Relaxed structures: Fm-3m CaS(100) on P4/nmm NdSF(001)

1 cell of CaS(100) on 1 of NdSF(001), with [01-1] along [100]; the film is strained by −2.2% and −2.2% in the plane and +1.0% along its normal. The learned potential PET-MAD placed the film on the substrate, for up to three pairs of terminations. DFT then relaxed up to 6 Å on each side of the interface, with the rest of the substrate held and the rest of the film rigid, and the same atoms of each slab alone.

The interface (7 Ca, 6 F, 6 Nd and 13 S atoms), relaxed in r2SCAN+rVV10:
32
Lattice="3.932 0 0 0 3.932 0 0 0 53.76" pbc="T T F"
S 1.971 3.931 7.407
Nd 0.006 1.96 8.361
F 1.969 1.962 10.018
F 0.007 3.928 10.02
Nd 1.966 3.93 11.659
S 0 1.966 12.557
S 1.966 0 14.609
Nd 0 1.966 15.46
F 0 0 17.032
F 1.966 1.966 17.032
Nd 1.966 0 18.604
S 0 1.966 19.455
S 1.966 0 21.508
Nd 0 1.965 22.373
F 1.968 1.967 23.947
F 3.929 3.93 23.947
Nd 1.965 3.931 25.547
S 3.931 1.965 26.307
S 1.966 3.93 28.868
Ca 0 1.963 29.019
S 0.001 1.962 31.837
Ca 1.967 3.928 31.801
Ca 0.002 1.961 34.677
S 1.968 3.927 34.677
S 0.002 1.961 37.547
Ca 1.968 3.927 37.547
Ca 0.002 1.961 40.416
S 1.968 3.927 40.416
S 0.005 1.962 43.259
Ca 1.973 3.928 43.29
Ca 0.006 1.96 46.076
S 1.972 3.926 46.16

The strained slab of Fm-3m CaS(100) alone (7 Ca and 7 S atoms), relaxed in r2SCAN+rVV10:
14
Lattice="3.932 0 0 0 3.932 0 0 0 30.24" pbc="T T F"
S 1.975 3.918 6.505
Ca 0.009 1.952 6.6
S 0.008 1.953 9.4
Ca 1.974 3.919 9.378
Ca 0.008 1.955 12.248
S 1.974 3.921 12.248
S 0.008 1.955 15.118
Ca 1.974 3.921 15.118
Ca 0.008 1.955 17.987
S 1.974 3.921 17.987
S 0.011 1.955 20.83
Ca 1.979 3.922 20.862
Ca 0.011 1.953 23.647
S 1.977 3.92 23.732
